Relaxed surfaces of ReHf2B2 (P4/mbm)

Miller indices refer to the conventional cell with roughly a = 6.2 Å, c = 3.4 Å. A slab's termination, or an adsorbate's site, needn't be the most stable one. Unless it was free, the lattice is the bulk crystal's, which may come from another functional.

A (201) slab (20 B, 20 Hf and 10 Re atoms), relaxed in r2SCAN:
50
Lattice="6.1979 0 0 0 9.1662 0 0 0 25.1006" pbc="T T F"
Hf 4.273 0.471 7.698
B 3.864 2.887 7.682
Hf 5.024 5.054 7.698
B 5.433 7.47 7.682
Re 6.121 2.457 8.063
Re 3.176 7.04 8.063
Hf 2.008 4.461 8.269
Hf 1.091 9.044 8.269
B 2.459 2.041 8.381
B 0.64 6.624 8.381
B 5.538 0.821 9.774
B 3.759 5.404 9.774
Hf 4.235 2.954 10.019
Hf 5.062 7.537 10.019
Re 3.103 0.371 10.236
Re 6.194 4.954 10.236
Hf 1.142 2.388 10.554
Hf 1.957 6.971 10.554
B 2.43 4.533 10.727
B 0.669 9.116 10.727
B 5.553 3.314 12.067
B 3.743 7.897 12.067
Hf 5.076 0.868 12.251
Hf 4.22 5.451 12.251
Re 3.099 2.88 12.55
Re 0 7.463 12.55
Hf 1.977 0.309 12.85
Hf 1.121 4.892 12.85
B 0.644 2.446 13.033
B 2.454 7.029 13.033
B 3.768 1.227 14.374
B 5.529 5.81 14.374
Hf 5.056 3.372 14.547
Hf 4.241 7.955 14.547
Re 0.004 0.806 14.865
Re 3.095 5.389 14.865
Hf 1.963 2.806 15.081
Hf 1.136 7.389 15.081
B 2.439 0.356 15.326
B 0.66 4.939 15.326
B 3.739 3.719 16.719
B 5.558 8.303 16.719
Hf 4.19 1.299 16.831
Hf 5.107 5.882 16.831
Re 0.077 3.303 17.038
Re 3.022 7.886 17.038
Hf 1.174 0.706 17.403
B 2.334 2.873 17.418
Hf 1.925 5.289 17.403
B 0.765 7.456 17.418

A (211) slab (40 B, 40 Hf and 20 Re atoms), relaxed in r2SCAN:
100
Lattice="9.1662 0 0 -4.1908 13.2101 0 0 0 25.712" pbc="T T F"
Re 8.845 0.027 7.716
Hf 2.355 12.165 8.225
Hf -0.044 5.683 8.251
B 6.621 6.001 8.388
B -0.181 12.578 8.399
Hf 4.437 4.86 8.509
B 5.355 9.485 8.544
Hf -2.264 11.396 8.493
B 2.873 2.899 8.569
Re 7.107 3.801 8.624
Hf 0.5 2.504 8.693
Hf 2.956 9.051 8.675
Re 0.354 10.363 8.654
B 4.492 11.001 8.762
B 7.501 1.223 8.882
Hf 5.038 1.8 8.922
B 2.037 4.368 8.881
Hf -1.66 8.38 8.934
B 0.76 7.943 9.007
Re 2.55 0.77 9.515
Re 5.014 7.396 9.581
Hf 2.394 6.444 10.244
B 6.573 0.35 10.306
B -0.086 6.975 10.321
Hf 4.864 13.014 10.283
B 5.411 3.702 10.451
B -1.282 10.294 10.485
Re 0.372 4.495 10.676
Hf 6.985 5.663 10.678
Re 2.84 11.06 10.686
Hf 0.29 12.255 10.685
Hf 2.971 3.329 10.892
B 4.531 5.281 10.918
Hf 5.437 9.925 10.882
B -2.167 11.876 10.923
B 0.825 2.007 11.07
Hf 7.542 2.528 11.08
B 3.311 8.624 11.077
Hf 0.847 9.134 11.123
Re 4.979 1.584 11.751
Re -1.709 8.195 11.794
B -0.043 1.128 12.444
B 2.438 7.718 12.427
Hf 2.394 0.632 12.463
Hf 4.882 7.236 12.477
B -1.253 4.474 12.608
B 1.234 11.079 12.612
Hf 0.303 6.441 12.747
Hf 2.793 13.044 12.739
Re 2.88 5.276 12.856
Re 5.368 11.881 12.856
Hf 5.457 4.11 12.965
Hf -1.224 10.717 12.973
B 7.013 6.077 13.104
B 0.335 12.682 13.1
Hf 0.878 3.315 13.235
Hf 3.366 9.919 13.249
B 3.322 2.833 13.285
B 5.803 9.423 13.268
Re 7.469 2.356 13.918
Re 0.781 8.967 13.961
Hf 4.913 1.417 14.589
B 2.449 1.927 14.635
Hf -1.782 8.023 14.632
B 4.935 8.545 14.642
Hf 0.323 0.626 14.83
B 1.229 5.27 14.795
Hf 2.789 7.222 14.82
B 3.736 11.885 14.789
Hf -1.225 4.889 15.034
Re 5.388 6.056 15.036
Hf 1.279 11.506 15.027
Re -1.271 12.702 15.026
B 7.042 0.257 15.227
B 0.349 6.849 15.261
B 5.846 3.576 15.391
B -0.813 10.201 15.406
Hf -3.295 10.747 15.429
Hf 3.366 4.107 15.468
Re 0.745 3.155 16.131
Re 3.21 9.781 16.197
B 5 2.608 16.705
Hf 7.42 2.171 16.778
B 3.723 6.184 16.831
Hf 0.722 8.752 16.79
B -1.741 9.328 16.83
Hf 2.804 1.5 17.037
Hf 5.26 8.047 17.019
B -2.923 12.761 16.95
Re 5.406 0.188 17.058
Re -1.347 6.75 17.088
B 2.887 7.652 17.143
B 0.405 1.066 17.168
Hf 1.323 5.691 17.203
Hf 3.833 12.365 17.219
B -0.861 4.551 17.324
B 1.75 11.183 17.313
Hf 5.804 4.868 17.461
Hf -0.786 11.596 17.487
Re -3.085 10.524 17.996

A (301) slab (24 B, 24 Hf and 12 Re atoms), relaxed in r2SCAN:
60
Lattice="6.1979 0 0 0 11.8754 0 0 0 25.8133" pbc="T T F"
B 3.896 8.847 7.8
Hf 2.042 10.685 8.104
Hf 4.255 6.53 8.193
Re 6.012 8.669 8.163
B 2.43 8.332 8.545
B 5.445 4.446 8.551
Hf 1.078 6.148 8.82
Hf 5.034 2.079 9.03
Re 3.163 4.134 8.992
B 0.64 3.781 9.391
B 3.766 11.848 9.385
Hf 1.997 1.67 9.717
Re 0.028 11.5 9.816
Hf 4.255 9.523 10.005
B 5.546 7.363 10.118
B 2.441 11.164 10.414
Hf 1.13 9.056 10.625
Re 3.1 7.006 10.665
Hf 5.064 4.99 10.829
B 3.764 2.845 11
B 0.671 6.683 11.216
Re 6.194 2.495 11.536
Hf 1.959 4.544 11.461
Hf 4.224 0.494 11.706
B 5.549 10.232 11.951
B 2.441 2.176 12.114
Hf 1.128 0.064 12.394
Re 3.093 9.907 12.498
Hf 5.08 7.873 12.567
B 3.741 5.742 12.765
B 0.642 9.568 13.049
Hf 1.981 7.437 13.247
Re 6.192 5.402 13.315
Hf 4.227 3.37 13.419
B 5.54 1.258 13.7
B 2.45 5.078 13.862
Hf 1.125 2.94 14.107
Re 3.096 0.94 14.277
Hf 5.058 10.765 14.352
B 3.77 8.627 14.597
B 0.665 0.589 14.813
Hf 1.965 10.319 14.984
Re 0.001 8.303 15.149
Hf 4.229 6.253 15.188
B 5.54 4.145 15.399
B 2.447 7.946 15.695
Hf 1.156 5.787 15.808
Re 3.127 3.809 15.997
Hf 5.095 1.764 16.096
B 0.667 3.461 16.428
B 3.739 11.529 16.422
Hf 1.935 1.355 16.783
Re 0.064 11.176 16.821
Hf 4.177 9.162 16.993
B 5.529 6.978 17.268
B 2.346 10.864 17.262
Hf 1.156 8.78 17.62
Hf 5.141 4.624 17.71
Re 2.914 6.641 17.65
B 0.797 6.462 18.013

A (111) slab (16 B, 16 Hf and 8 Re atoms), relaxed in r2SCAN with the first 16 atoms held:
40
Lattice="7.058 0 0 1.6154 6.8707 0 0 0 25.4928" pbc="T T F"
Hf 3.641 5.68 10.896
B 1.683 4.129 11.103
Hf 1.292 1.777 11.873
Re 3.827 3.032 11.873
Hf 6.363 4.286 11.873
Re 8.164 6.467 11.873
B 5.972 1.935 12.643
Hf 4.013 0.384 12.85
B 4.404 5.099 13.21
B 3.25 6.556 13.21
Hf 2.026 4.4 13.571
B 7.125 2.849 13.777
Hf 6.734 0.498 14.548
Re 2.212 1.752 14.548
Hf 4.747 3.006 14.548
Re 6.549 5.187 14.548
Hf 7.161 2.877 7.631
B 6.033 0.902 8.065
B 4.981 2.231 8.065
Hf 3.711 0.144 8.25
B 3.427 5.51 8.567
Re 1.109 0.827 9.131
Hf 2.922 3.054 9.141
Re 5.396 4.326 9.131
Hf 7.978 5.581 9.141
B 7.598 3.223 9.928
Hf 5.642 1.674 10.275
B 3.251 0.976 10.515
B 6.031 6.377 10.515
B 4.341 0.643 15.322
Hf 4.011 5.973 15.431
B 2.753 3.824 15.912
B 1.632 5.24 15.912
Hf 7.449 3.105 16.272
B 5.497 1.559 16.47
Hf 3.136 1.749 17.141
Hf 6.757 6.087 17.141
Re 0.734 0.363 17.163
Re 4.858 4.067 17.163
B 3.965 5.937 17.767
